Relaxed structures: InH2F

In InH2F, one F atom in 8 was replaced by O or S. All runs used one cell of 32 atoms, in which the atoms and the lattice relaxed.

O substituting for F in InH2F (P4/mmm), 1 in 8, relaxed in r2SCAN (VASP):
{"group": "I4/mmm", "cell": {"a": 10.575, "c": 8.494}, "sites": [["F", "2b", 0, 0, 0.5], ["F", "4c", 0, 0.5, 0], ["F", "8h", 0.2389, 0.2389, 0], ["H", "16k", 0.124, 0.376, 0.25], ["H", "16m", 0.1274, 0.1274, 0.2677], ["In", "4d", 0, 0.5, 0.25], ["In", "4e", 0, 0, 0.2368], ["In", "8f", 0.25, 0.25, 0.25], ["O", "2a", 0, 0, 0]]}

O substituting for F in InH2F (P4/mmm), 1 in 8, relaxed in PBEsol (VASP):
{"group": "I4/mmm", "cell": {"a": 10.598, "c": 8.517}, "sites": [["F", "2b", 0, 0, 0.5], ["F", "4c", 0, 0.5, 0], ["F", "8h", 0.2403, 0.2403, 0], ["H", "16k", 0.1241, 0.3759, 0.25], ["H", "16m", 0.1273, 0.1273, 0.2658], ["In", "4d", 0, 0.5, 0.25], ["In", "4e", 0, 0, 0.2365], ["In", "8f", 0.25, 0.25, 0.25], ["O", "2a", 0, 0, 0]]}

S substituting for F in InH2F (P4/mmm), 1 in 8, relaxed in r2SCAN (VASP):
{"group": "Imm2", "cell": {"a": 8.521, "b": 10.66, "c": 10.527}, "sites": [["F", "2a", 0, 0, 0.5088], ["F", "2b", 0, 0.5, 0.4897], ["F", "2b", 0, 0.5, 0.9713], ["F", "4d", 0, 0.2173, 0.7761], ["F", "4d", 0, 0.2668, 0.2478], ["H", "8e", 0.199, 0.3645, 0.6225], ["H", "8e", 0.2395, 0.1247, 0.3706], ["H", "8e", 0.2416, 0.3778, 0.12], ["H", "8e", 0.2419, 0.3727, 0.3706], ["In", "4c", 0.2497, 0, 0.9907], ["In", "4c", 0.2498, 0.5, 0.995], ["In", "8e", 0.2477, 0.2512, 0.7436], ["S", "2a", 0, 0, 0.1017]]}

S substituting for F in InH2F (P4/mmm), 1 in 8, relaxed in PBEsol (VASP):
{"group": "Imm2", "cell": {"a": 8.508, "b": 10.688, "c": 10.55}, "sites": [["F", "2a", 0, 0, 0.0295], ["F", "2a", 0, 0, 0.4974], ["F", "2b", 0, 0.5, 0.4901], ["F", "4d", 0, 0.2316, 0.7493], ["F", "4d", 0, 0.285, 0.2204], ["H", "8e", 0.2029, 0.1356, 0.3762], ["H", "8e", 0.2397, 0.1278, 0.6275], ["H", "8e", 0.2399, 0.3751, 0.6265], ["H", "8e", 0.2418, 0.122, 0.8771], ["In", "4c", 0.2482, 0.5, 0.0091], ["In", "4c", 0.2494, 0, 0.002], ["In", "8e", 0.2475, 0.2478, 0.2544], ["S", "2b", 0, 0.5, 0.8962]]}
